Relaxed structures from a DFT study of a C dangling bond (backed by three C, a C on a Si site of the top layer) near the interface of SiO2 on the polar faces of 4H-SiC (model 4)

They can include metastable forms and reference structures, such as a clean host or a free molecule. Learned potentials proposed many of the starting structures, and made any amorphous part.

A reaction's end (C92H9O62Si118, net moment 1 μB), relaxed in r2SCAN:
281
Lattice="11.0972 0 0 -0.4268 11.089 0 -0.2095 -0.4619 25.8273" pbc="T T T"
C 8.886 4.117 0.645
C 10.213 9.212 0.553
C 1.646 0.391 0.708
C 9.738 1.12 0.716
C 6.713 1.915 0.686
C 0.763 3.327 0.709
C 7.177 9.962 0.684
C 4.181 10.663 0.739
C 3.769 2.572 0.827
C 5.921 4.714 0.809
C 2.947 5.531 0.775
C -0.044 6.277 0.758
C 8.046 7.03 0.789
C 5.071 7.734 0.823
C 2.183 8.558 0.762
Si 6.316 0.15 1.255
Si 0.351 1.605 1.341
Si 8.451 2.369 1.297
Si 10.594 4.566 1.34
Si 1.68 6.785 1.302
Si 9.77 7.518 1.307
Si 0.805 9.744 1.308
Si 8.92 10.457 1.256
Si 3.349 0.839 1.373
Si 2.479 3.815 1.353
Si 7.628 5.302 1.371
Si 4.645 6.004 1.36
Si 6.771 8.236 1.381
Si 5.445 3.054 1.514
Si 3.842 8.969 1.511
C 6.349 0.127 3.195
C 0.364 1.597 3.231
C 8.471 2.348 3.211
C 10.603 4.556 3.234
C 1.662 6.788 3.217
C 9.765 7.523 3.216
C 0.795 9.723 3.212
C 8.912 10.46 3.181
C 3.355 0.845 3.263
C 5.477 3.058 3.348
C 2.49 3.811 3.253
C 7.625 5.293 3.261
C 4.656 6.016 3.262
C 6.776 8.255 3.265
C 3.81 8.984 3.345
Si 9.75 1.103 3.838
Si -0.053 6.29 3.845
Si 10.184 9.237 3.847
Si 7.203 9.984 3.845
Si 1.642 0.36 3.863
Si 6.78 1.831 3.883
Si 3.759 2.572 3.908
Si 0.783 3.323 3.866
Si 8.904 4.06 3.871
Si 5.925 4.797 3.909
Si 2.932 5.541 3.862
Si 8.062 7.023 3.871
Si 5.085 7.741 3.912
Si 2.075 8.497 3.88
Si 4.229 10.725 3.892
C 9.75 1.102 5.739
C 2.929 5.542 5.75
C -0.059 6.282 5.74
C 10.182 9.241 5.741
C 7.199 9.984 5.746
C 1.644 0.363 5.753
C 6.779 1.836 5.773
C 3.774 2.576 5.781
C 0.784 3.32 5.752
C 8.904 4.055 5.76
C 5.925 4.798 5.783
C 8.055 7.019 5.76
C 5.074 7.753 5.785
C 2.07 8.501 5.762
C 4.222 10.722 5.774
Si 8.054 0.608 6.402
Si 5.069 1.35 6.41
Si 2.064 2.093 6.392
Si 10.179 2.823 6.394
Si 7.204 3.562 6.408
Si 4.209 4.307 6.389
Si 1.218 5.046 6.373
Si 9.332 5.782 6.384
Si 6.347 6.522 6.407
Si 3.356 7.265 6.39
Si 0.362 8.007 6.384
Si 8.475 8.749 6.382
Si 5.499 9.486 6.404
Si 2.506 10.227 6.39
Si 10.604 10.965 6.38
C -0.065 -0.117 8.276
C 8.05 0.609 8.301
C 5.069 1.346 8.305
C 2.067 2.102 8.278
C 10.179 2.821 8.3
C 7.204 3.563 8.307
C 4.212 4.302 8.269
C 1.218 5.045 8.26
C 9.326 5.78 8.278
C 6.334 6.523 8.292
C 3.355 7.264 8.277
C 0.359 8.008 8.279
C 8.469 8.748 8.279
C 5.495 9.487 8.305
C 2.506 10.229 8.282
Si 1.649 0.38 8.891
Si 9.748 1.096 8.938
Si 6.774 1.841 8.94
Si 3.781 2.581 8.895
Si 0.787 3.333 8.914
Si 8.912 4.06 8.935
Si 5.912 4.792 8.91
Si 2.93 5.528 8.88
Si -0.061 6.27 8.887
Si 8.039 7.015 8.895
Si 5.057 7.762 8.92
Si 2.077 8.499 8.894
Si 10.175 9.251 8.895
Si 7.203 9.979 8.938
Si 4.21 10.711 8.937
C 2.934 5.516 10.748
C 1.652 0.392 10.762
C 9.739 1.093 10.847
C 6.773 1.843 10.839
C 3.784 2.575 10.767
C 0.784 3.34 10.812
C 8.915 4.065 10.842
C 5.904 4.788 10.795
C -0.057 6.269 10.762
C 8.031 7.014 10.765
C 5.052 7.765 10.816
C 2.076 8.494 10.771
C 10.178 9.256 10.775
C 7.203 9.982 10.843
C 4.207 10.705 10.847
Si 9.756 7.512 11.334
Si 3.356 0.876 11.43
Si 0.358 1.607 11.414
Si 5.466 3.061 11.439
Si 2.514 3.791 11.409
Si 7.606 5.288 11.421
Si 4.62 6.028 11.4
Si 1.661 6.748 11.359
Si 6.77 8.254 11.436
Si 0.804 9.753 11.359
Si 6.346 0.12 11.486
Si 8.475 2.346 11.494
Si 10.621 4.582 11.498
Si 3.754 8.975 11.482
Si 8.908 10.447 11.52
C 1.699 6.689 13.203
C 9.75 7.509 13.152
C 0.848 9.8 13.2
C 0.339 1.612 13.271
C 2.648 3.651 13.334
C 7.563 5.273 13.305
C 4.599 6.032 13.272
C 6.777 8.249 13.33
C 6.342 0.124 13.39
C 3.396 1.053 13.377
C 8.448 2.361 13.417
C 5.28 3.007 13.38
C 10.653 4.603 13.508
C 3.731 8.979 13.453
C 3.773 2.574 13.616
C 8.916 10.417 13.55
Si 8.096 7.016 13.829
Si 1.651 0.42 13.876
Si 5.804 4.775 13.908
Si 2.938 5.456 13.889
Si 0.003 6.476 13.944
Si 5.085 7.713 13.936
Si 1.902 8.425 13.932
Si 10.35 9.106 13.947
Si 9.764 1.114 14.007
Si 6.715 1.862 14.023
Si 0.863 3.275 13.974
Si 8.86 4.112 14.031
Si 4.183 10.757 13.981
Si 7.134 9.943 14.077
C 0.382 8.015 15.158
O 8.428 6.981 15.441
O 1.421 0.399 15.515
O 5.649 4.909 15.536
O 2.813 5.436 15.521
O 10.018 1.233 15.641
O 0.876 3.006 15.616
O 5.365 7.513 15.552
O 4.233 10.626 15.619
O 6.911 1.933 15.651
O 8.602 4.352 15.657
O 6.766 9.884 15.71
Si 0.439 1.529 16.181
H 0.387 8.075 16.239
H 3.403 2.162 16.413
Si 8.45 5.749 16.5
Si 5.604 6.217 16.516
H 3.473 1.441 16.566
Si 5.44 10.217 16.628
Si 2.893 5.511 17.132
Si 6.722 1.868 17.253
O 7.038 6.03 17.306
O 9.777 5.75 17.41
O 1.437 6.117 17.537
O 4.298 6.288 17.48
O 6.179 0.393 17.576
O 5.602 2.956 17.641
O 0.547 1.456 17.767
O 4.884 9.189 17.773
O 3.196 4.137 17.935
O 8.039 1.98 18.21
Si -0.03 6.221 18.243
O -0.362 7.776 18.585
Si 4.481 3.467 18.681
Si 0.237 0.888 19.241
O 10.494 10.395 19.164
Si 4.582 9.621 19.321
O 3.925 -0.273 19.457
O 3.787 2.279 19.479
O 0.048 5.248 19.556
Si -0.019 8.962 19.63
O 5.355 4.359 19.737
O 10.123 1.798 19.834
Si 8.5 1.971 19.781
O 1.584 9.011 19.759
O 5.956 10.016 20.015
O 1.596 0.96 20.119
Si 3.215 0.975 20.188
O 2.256 6.474 20.233
O 4.033 8.368 20.199
O 7.902 3.383 20.361
Si 2.531 8.027 20.627
O 7.966 0.767 20.742
Si 1.091 5.459 20.758
Si 6.433 3.896 20.869
O 8.252 9.273 20.937
O 10.582 8.497 21.103
Si 7.071 10.351 21.092
O 1.82 4.158 21.4
O 5.812 2.592 21.595
O 8.582 6.75 21.73
O 3.652 1.08 21.758
Si 9.155 8.262 21.803
O 6.557 5.13 21.902
O 0.401 6.178 22.035
O 2.147 8.216 22.207
Si 4.577 2.159 22.52
O 6.559 10.077 22.61
Si 7.501 6.108 22.761
Si 2.452 4.373 22.899
O 3.793 3.51 22.953
Si 1.394 7.026 23.032
O 2.62 5.955 23.302
O 6.643 7.379 23.381
O 9.184 8.567 23.409
Si 6.253 8.948 23.736
O 5.208 1.538 23.887
O 8.255 5.182 23.902
O 4.644 9.032 23.949
O 7.655 2.554 24.047
O 2.972 -0.345 24.141
O 1.002 1.434 24.107
O 10.124 3.25 24.092
O 1.474 3.931 24.082
O -0.018 10.062 24.073
O 0.332 7.469 24.174
Si 10.375 8.682 24.515
Si 8.658 3.731 24.581
Si 1.476 0.005 24.678
Si 0.477 2.847 24.69
Si 6.274 2.277 24.86
Si 3.469 9.625 24.874
O 7.043 9.468 25.056
O 5.743 3.837 25.217
O 2.456 8.328 25.199
H 9.534 0.669 25.444
H 2.774 5.079 25.512
H -0.258 5.798 25.491
H 7.797 6.569 25.526
H 3.625 2.122 25.56
H 4.804 7.278 25.558

A reaction's end (C92H9O62Si118, net moment 1 μB), relaxed in r2SCAN:
281
Lattice="11.0972 0 0 -0.4268 11.089 0 -0.2095 -0.4619 25.8273" pbc="T T T"
C 8.885 4.116 0.646
C 10.213 9.211 0.553
C 1.645 0.389 0.708
C 9.738 1.119 0.717
C 6.713 1.914 0.687
C 0.762 3.326 0.709
C 7.176 9.961 0.685
C 4.181 10.662 0.74
C 3.769 2.571 0.827
C 5.921 4.713 0.81
C 2.946 5.53 0.776
C -0.044 6.276 0.759
C 8.045 7.029 0.79
C 5.071 7.733 0.824
C 2.182 8.557 0.762
Si 6.315 0.149 1.256
Si 0.351 1.604 1.342
Si 8.451 2.368 1.298
Si 10.594 4.565 1.341
Si 1.679 6.784 1.302
Si 9.769 7.517 1.308
Si 0.804 9.743 1.308
Si 8.92 10.456 1.257
Si 3.349 0.838 1.374
Si 2.479 3.814 1.354
Si 7.628 5.301 1.372
Si 4.644 6.003 1.361
Si 6.77 8.235 1.382
Si 5.445 3.053 1.515
Si 3.841 8.968 1.512
C 6.349 0.126 3.196
C 0.363 1.596 3.232
C 8.471 2.347 3.212
C 10.602 4.555 3.235
C 1.662 6.787 3.218
C 9.764 7.522 3.216
C 0.795 9.723 3.213
C 8.912 10.459 3.182
C 3.354 0.844 3.264
C 5.477 3.057 3.348
C 2.49 3.81 3.253
C 7.625 5.292 3.262
C 4.655 6.015 3.263
C 6.776 8.254 3.265
C 3.809 8.983 3.346
Si 9.75 1.102 3.839
Si -0.054 6.289 3.846
Si 10.184 9.236 3.848
Si 7.202 9.983 3.846
Si 1.642 0.359 3.864
Si 6.78 1.831 3.884
Si 3.759 2.571 3.908
Si 0.783 3.322 3.867
Si 8.903 4.059 3.872
Si 5.925 4.796 3.909
Si 2.931 5.54 3.863
Si 8.062 7.022 3.872
Si 5.085 7.74 3.913
Si 2.075 8.496 3.881
Si 4.228 10.724 3.893
C 9.75 1.101 5.74
C -0.06 6.281 5.741
C 10.181 9.24 5.742
C 7.199 9.983 5.747
C 1.643 0.363 5.753
C 6.778 1.835 5.773
C 3.773 2.575 5.782
C 0.784 3.318 5.753
C 8.904 4.054 5.761
C 5.925 4.797 5.784
C 2.928 5.541 5.75
C 8.054 7.018 5.761
C 5.073 7.752 5.786
C 2.07 8.5 5.763
C 4.221 10.722 5.775
Si 8.053 0.607 6.403
Si 5.069 1.349 6.411
Si 2.063 2.092 6.393
Si 10.179 2.822 6.395
Si 7.204 3.561 6.409
Si 4.208 4.306 6.389
Si 1.218 5.045 6.374
Si 9.332 5.781 6.385
Si 6.347 6.522 6.408
Si 3.356 7.264 6.391
Si 0.361 8.006 6.385
Si 8.475 8.748 6.383
Si 5.498 9.485 6.405
Si 2.506 10.226 6.391
Si 10.604 10.964 6.381
C -0.065 -0.118 8.276
C 8.049 0.609 8.302
C 5.069 1.345 8.306
C 2.067 2.101 8.279
C 10.179 2.82 8.3
C 7.203 3.562 8.308
C 4.212 4.301 8.27
C 1.218 5.044 8.261
C 9.325 5.779 8.279
C 6.333 6.522 8.293
C 3.355 7.263 8.278
C 0.359 8.007 8.28
C 8.469 8.747 8.279
C 5.495 9.486 8.306
C 2.506 10.228 8.283
Si 1.649 0.379 8.892
Si 9.748 1.095 8.939
Si 6.774 1.84 8.941
Si 3.781 2.58 8.896
Si 0.787 3.332 8.915
Si 8.912 4.059 8.936
Si 5.911 4.791 8.911
Si 2.93 5.527 8.881
Si -0.061 6.269 8.888
Si 8.039 7.014 8.895
Si 5.057 7.761 8.921
Si 2.077 8.498 8.895
Si 10.175 9.25 8.896
Si 7.203 9.978 8.939
Si 4.21 10.71 8.938
C 2.934 5.515 10.748
C 1.652 0.391 10.763
C 9.739 1.092 10.848
C 6.772 1.842 10.84
C 3.784 2.574 10.768
C 0.784 3.339 10.813
C 8.915 4.064 10.843
C 5.904 4.787 10.796
C -0.057 6.268 10.763
C 8.031 7.013 10.766
C 5.052 7.764 10.817
C 2.076 8.493 10.772
C 10.178 9.255 10.776
C 7.202 9.981 10.844
C 4.207 10.704 10.848
Si 9.756 7.511 11.335
Si 3.356 0.875 11.431
Si 0.358 1.606 11.415
Si 5.466 3.061 11.44
Si 2.514 3.79 11.41
Si 7.605 5.287 11.422
Si 4.62 6.027 11.401
Si 1.661 6.747 11.36
Si 6.77 8.253 11.437
Si 0.804 9.752 11.36
Si 6.346 0.119 11.488
Si 8.475 2.346 11.495
Si 10.621 4.581 11.499
Si 3.754 8.974 11.483
Si 8.908 10.446 11.52
C 1.699 6.688 13.204
C 9.75 7.508 13.153
C 0.848 9.799 13.2
C 0.339 1.611 13.272
C 2.648 3.65 13.334
C 7.563 5.272 13.306
C 4.599 6.032 13.273
C 6.777 8.248 13.33
C 6.342 0.123 13.391
C 3.396 1.052 13.378
C 8.447 2.361 13.418
C 5.28 3.006 13.381
C 10.653 4.602 13.509
C 3.731 8.978 13.454
C 3.772 2.573 13.617
C 8.916 10.416 13.551
Si 8.096 7.015 13.829
Si 1.65 0.419 13.877
Si 5.804 4.774 13.909
Si 2.938 5.455 13.889
Si 0.003 6.476 13.945
Si 5.085 7.712 13.937
Si 1.902 8.424 13.934
Si 10.35 9.105 13.948
Si 9.764 1.113 14.008
Si 6.715 1.861 14.024
Si 0.863 3.274 13.975
Si 8.86 4.111 14.033
Si 4.183 10.757 13.983
Si 7.134 9.942 14.077
C 0.382 8.014 15.159
O 8.427 6.981 15.442
O 1.419 0.397 15.516
O 5.649 4.908 15.537
O 2.813 5.434 15.522
O 10.017 1.232 15.642
O 0.877 3.004 15.616
O 5.365 7.512 15.553
O 4.234 10.626 15.621
O 6.911 1.933 15.652
O 8.602 4.351 15.658
O 6.766 9.882 15.71
Si 0.438 1.528 16.182
H 0.386 8.074 16.24
H 3.389 2.154 16.43
Si 8.45 5.749 16.501
Si 5.604 6.216 16.517
H 3.471 1.433 16.578
Si 5.442 10.216 16.629
Si 2.893 5.511 17.133
Si 6.722 1.867 17.254
O 7.038 6.03 17.308
O 9.777 5.751 17.411
O 1.437 6.117 17.538
O 4.298 6.288 17.48
O 6.183 0.391 17.578
O 5.599 2.952 17.642
O 0.546 1.455 17.768
O 4.885 9.188 17.775
O 3.196 4.137 17.936
O 8.038 1.982 18.213
Si -0.03 6.222 18.243
O -0.361 7.776 18.585
Si 4.481 3.467 18.683
Si 0.237 0.888 19.242
O 10.492 10.396 19.166
Si 4.58 9.623 19.322
O 3.923 -0.27 19.453
O 3.785 2.282 19.485
O 0.048 5.249 19.557
Si -0.02 8.963 19.631
O 5.357 4.359 19.736
O 10.123 1.799 19.835
Si 8.501 1.972 19.782
O 1.583 9.013 19.762
O 5.953 10.021 20.018
O 1.595 0.96 20.121
Si 3.215 0.975 20.189
O 2.256 6.475 20.233
O 4.032 8.371 20.2
O 7.903 3.383 20.365
Si 2.53 8.027 20.629
O 7.968 0.766 20.744
Si 1.091 5.459 20.759
Si 6.434 3.895 20.87
O 8.249 9.27 20.937
O 10.58 8.496 21.103
Si 7.07 10.351 21.093
O 1.819 4.158 21.4
O 5.812 2.591 21.594
O 8.581 6.748 21.731
O 3.654 1.077 21.758
Si 9.154 8.261 21.803
O 6.556 5.129 21.904
O 0.4 6.178 22.036
O 2.146 8.216 22.209
Si 4.577 2.157 22.52
O 6.559 10.077 22.611
Si 7.501 6.107 22.762
Si 2.452 4.372 22.899
O 3.792 3.508 22.952
Si 1.393 7.026 23.033
O 2.619 5.954 23.302
O 6.642 7.379 23.382
O 9.184 8.567 23.409
Si 6.252 8.947 23.738
O 5.207 1.538 23.888
O 8.254 5.182 23.904
O 4.644 9.031 23.95
O 7.655 2.553 24.047
O 2.972 -0.346 24.142
O 1.001 1.433 24.108
O 10.124 3.25 24.093
O 1.475 3.929 24.082
O -0.018 10.061 24.074
O 0.331 7.468 24.176
Si 10.375 8.681 24.515
Si 8.658 3.731 24.582
Si 1.475 0.004 24.679
Si 0.477 2.846 24.69
Si 6.274 2.276 24.861
Si 3.469 9.624 24.875
O 7.043 9.467 25.058
O 5.742 3.836 25.218
O 2.455 8.327 25.199
H 9.533 0.668 25.445
H 2.774 5.078 25.513
H -0.258 5.797 25.492
H 7.796 6.568 25.527
H 3.625 2.121 25.561
H 4.803 7.277 25.559

A reaction's end (C92H9O62Si118, net moment 1 μB), relaxed in r2SCAN:
281
Lattice="11.0972 0 0 -0.4268 11.089 0 -0.2095 -0.4619 25.8273" pbc="T T T"
C 8.888 4.126 0.642
C 10.216 9.22 0.551
C 1.648 0.399 0.707
C 9.741 1.129 0.715
C 6.716 1.923 0.685
C 0.765 3.335 0.708
C 7.179 9.97 0.68
C 4.184 10.671 0.738
C 3.772 2.58 0.826
C 5.925 4.722 0.808
C 2.95 5.54 0.775
C -0.04 6.285 0.758
C 8.049 7.038 0.787
C 5.074 7.742 0.822
C 2.186 8.566 0.761
Si 6.319 0.158 1.253
Si 0.354 1.614 1.341
Si 8.454 2.378 1.296
Si 10.597 4.575 1.339
Si 1.683 6.793 1.302
Si 9.773 7.526 1.306
Si 0.807 9.753 1.307
Si 8.923 10.465 1.254
Si 3.352 0.847 1.373
Si 2.482 3.823 1.353
Si 7.631 5.31 1.37
Si 4.648 6.012 1.36
Si 6.774 8.244 1.379
Si 5.449 3.062 1.513
Si 3.845 8.977 1.511
C 6.354 0.135 3.193
C 0.368 1.605 3.231
C 8.475 2.356 3.21
C 10.607 4.564 3.233
C 1.666 6.796 3.217
C 9.769 7.531 3.215
C 0.799 9.732 3.212
C 8.916 10.468 3.18
C 3.359 0.852 3.263
C 5.481 3.066 3.347
C 2.494 3.819 3.252
C 7.629 5.301 3.26
C 4.66 6.024 3.262
C 6.78 8.263 3.263
C 3.814 8.992 3.345
Si 9.754 1.111 3.838
Si -0.049 6.298 3.845
Si 10.188 9.245 3.846
Si 7.207 9.992 3.845
Si 1.646 0.369 3.863
Si 6.784 1.839 3.883
Si 3.763 2.58 3.908
Si 0.787 3.331 3.866
Si 8.908 4.068 3.871
Si 5.929 4.805 3.908
Si 2.936 5.548 3.862
Si 8.066 7.031 3.87
Si 5.09 7.749 3.912
Si 2.08 8.505 3.88
Si 4.233 10.733 3.892
C 9.755 1.11 5.739
C 2.934 5.549 5.75
C -0.054 6.29 5.739
C 10.187 9.249 5.741
C 7.205 9.991 5.745
C 1.649 0.371 5.753
C 6.784 1.844 5.772
C 3.779 2.584 5.782
C 0.79 3.327 5.752
C 8.909 4.063 5.76
C 5.93 4.806 5.783
C 8.059 7.026 5.76
C 5.079 7.761 5.785
C 2.075 8.508 5.762
C 4.227 10.73 5.774
Si 8.059 0.616 6.402
Si 5.074 1.358 6.411
Si 2.069 2.101 6.393
Si 10.185 2.83 6.394
Si 7.209 3.57 6.408
Si 4.214 4.314 6.389
Si 1.223 5.054 6.374
Si 9.338 5.79 6.384
Si 6.352 6.53 6.408
Si 3.361 7.273 6.39
Si 0.367 8.015 6.383
Si 8.48 8.757 6.382
Si 5.504 9.494 6.404
Si 2.511 10.235 6.39
Si 10.61 10.973 6.38
C -0.058 -0.109 8.276
C 8.056 0.617 8.301
C 5.076 1.354 8.306
C 2.074 2.11 8.28
C 10.186 2.829 8.3
C 7.21 3.571 8.306
C 4.218 4.309 8.27
C 1.224 5.053 8.26
C 9.332 5.788 8.277
C 6.339 6.53 8.292
C 3.361 7.271 8.278
C 0.366 8.016 8.279
C 8.476 8.755 8.278
C 5.501 9.494 8.305
C 2.512 10.237 8.282
Si 1.657 0.388 8.893
Si 9.755 1.103 8.938
Si 6.781 1.849 8.942
Si 3.788 2.589 8.898
Si 0.794 3.341 8.916
Si 8.919 4.067 8.934
Si 5.918 4.799 8.912
Si 2.936 5.535 8.882
Si -0.055 6.278 8.887
Si 8.045 7.023 8.893
Si 5.063 7.769 8.92
Si 2.083 8.507 8.894
Si 10.182 9.259 8.895
Si 7.21 9.987 8.937
Si 4.216 10.718 8.939
C 2.939 5.521 10.749
C 1.662 0.4 10.764
C 9.748 1.1 10.846
C 6.78 1.851 10.84
C 3.792 2.583 10.77
C 0.793 3.348 10.814
C 8.923 4.072 10.841
C 5.911 4.793 10.796
C -0.051 6.277 10.761
C 8.038 7.021 10.763
C 5.058 7.771 10.816
C 2.083 8.503 10.772
C 10.186 9.264 10.775
C 7.21 9.989 10.842
C 4.213 10.712 10.847
Si 9.762 7.52 11.334
Si 3.366 0.887 11.437
Si 0.367 1.615 11.414
Si 5.471 3.067 11.446
Si 2.524 3.795 11.416
Si 7.612 5.296 11.419
Si 4.626 6.034 11.399
Si 1.668 6.757 11.358
Si 6.777 8.26 11.435
Si 0.811 9.762 11.361
Si 6.353 0.127 11.484
Si 8.485 2.353 11.492
Si 10.628 4.59 11.496
Si 3.762 8.982 11.483
Si 8.915 10.455 11.519
C 1.702 6.703 13.201
C 9.755 7.518 13.152
C 0.851 9.808 13.204
C 0.352 1.62 13.272
C 2.636 3.676 13.319
C 7.573 5.283 13.303
C 4.605 6.037 13.27
C 6.783 8.253 13.328
C 6.351 0.13 13.386
C 3.401 1.037 13.358
C 8.465 2.367 13.416
C 5.316 3.021 13.365
C 10.655 4.614 13.506
C 3.74 8.983 13.459
C 8.923 10.424 13.551
C 3.779 2.585 13.787
Si 8.104 7.023 13.828
Si 1.665 0.426 13.872
Si 5.818 4.782 13.9
Si 2.937 5.469 13.88
Si 0.007 6.486 13.943
Si 5.092 7.715 13.936
Si 1.907 8.434 13.935
Si 10.354 9.113 13.947
Si 9.779 1.119 14.007
Si 6.732 1.87 14.013
Si 0.865 3.292 13.968
Si 8.867 4.12 14.028
Si 4.19 10.762 13.976
Si 7.139 9.947 14.071
H 3.761 2.599 14.882
C 0.387 8.023 15.159
O 8.431 6.985 15.442
O 1.471 0.437 15.519
O 5.651 4.902 15.53
O 2.815 5.438 15.513
O 10.045 1.234 15.641
O 6.918 1.931 15.644
O 0.893 3.025 15.612
O 5.367 7.507 15.553
O 4.243 10.67 15.619
O 8.605 4.354 15.653
O 6.761 9.874 15.701
Si 0.462 1.548 16.181
H 0.389 8.08 16.241
Si 8.451 5.75 16.498
Si 5.603 6.209 16.513
Si 5.443 10.22 16.622
H 3.354 1.464 16.867
Si 2.889 5.504 17.123
Si 6.719 1.862 17.244
O 7.037 6.024 17.303
O 9.776 5.75 17.41
O 1.436 6.113 17.532
O 4.298 6.274 17.478
O 6.228 0.374 17.582
O 5.537 2.899 17.598
O 0.558 1.471 17.768
O 4.863 9.198 17.762
O 3.183 4.121 17.915
O 8.02 2.029 18.211
Si -0.03 6.222 18.24
O -0.359 7.778 18.577
Si 4.464 3.452 18.666
O 10.492 10.398 19.148
Si 0.236 0.891 19.236
Si 4.577 9.626 19.315
O 3.934 -0.256 19.464
O 3.763 2.3 19.509
O 0.045 5.252 19.556
Si -0.021 8.967 19.62
O 5.379 4.342 19.692
O 10.116 1.796 19.823
Si 8.495 1.983 19.778
O 1.582 9.021 19.752
O 5.961 9.998 20.004
O 1.588 0.954 20.126
Si 3.207 0.979 20.2
O 2.249 6.48 20.23
O 4.026 8.373 20.191
O 7.912 3.392 20.379
Si 2.525 8.034 20.622
O 7.949 0.773 20.724
Si 1.086 5.465 20.759
Si 6.433 3.902 20.857
O 8.26 9.288 20.936
O 10.583 8.5 21.093
Si 7.067 10.354 21.082
O 1.816 4.165 21.402
O 5.804 2.604 21.587
O 8.577 6.76 21.722
O 3.647 1.084 21.768
Si 9.157 8.27 21.798
O 6.545 5.146 21.881
O 0.397 6.186 22.036
O 2.143 8.225 22.202
Si 4.575 2.169 22.52
O 6.556 10.084 22.601
Si 7.494 6.115 22.749
Si 2.451 4.383 22.899
O 3.793 3.521 22.952
Si 1.393 7.035 23.029
O 2.619 5.964 23.298
O 6.64 7.388 23.374
O 9.188 8.572 23.405
Si 6.252 8.956 23.732
O 5.21 1.549 23.885
O 8.245 5.186 23.889
O 4.644 9.041 23.947
O 7.659 2.558 24.045
O 2.973 -0.337 24.141
O 1.001 1.443 24.106
O 10.126 3.263 24.09
O 1.477 3.939 24.084
O -0.017 10.071 24.072
O 0.334 7.478 24.174
Si 10.377 8.691 24.513
Si 8.657 3.74 24.576
Si 1.476 0.014 24.678
Si 0.478 2.856 24.689
Si 6.277 2.285 24.859
Si 3.471 9.634 24.874
O 7.044 9.475 25.051
O 5.747 3.845 25.216
O 2.458 8.336 25.199
H 9.538 0.677 25.443
H 2.777 5.087 25.512
H -0.254 5.806 25.49
H 7.801 6.576 25.524
H 3.628 2.13 25.56
H 4.806 7.286 25.557
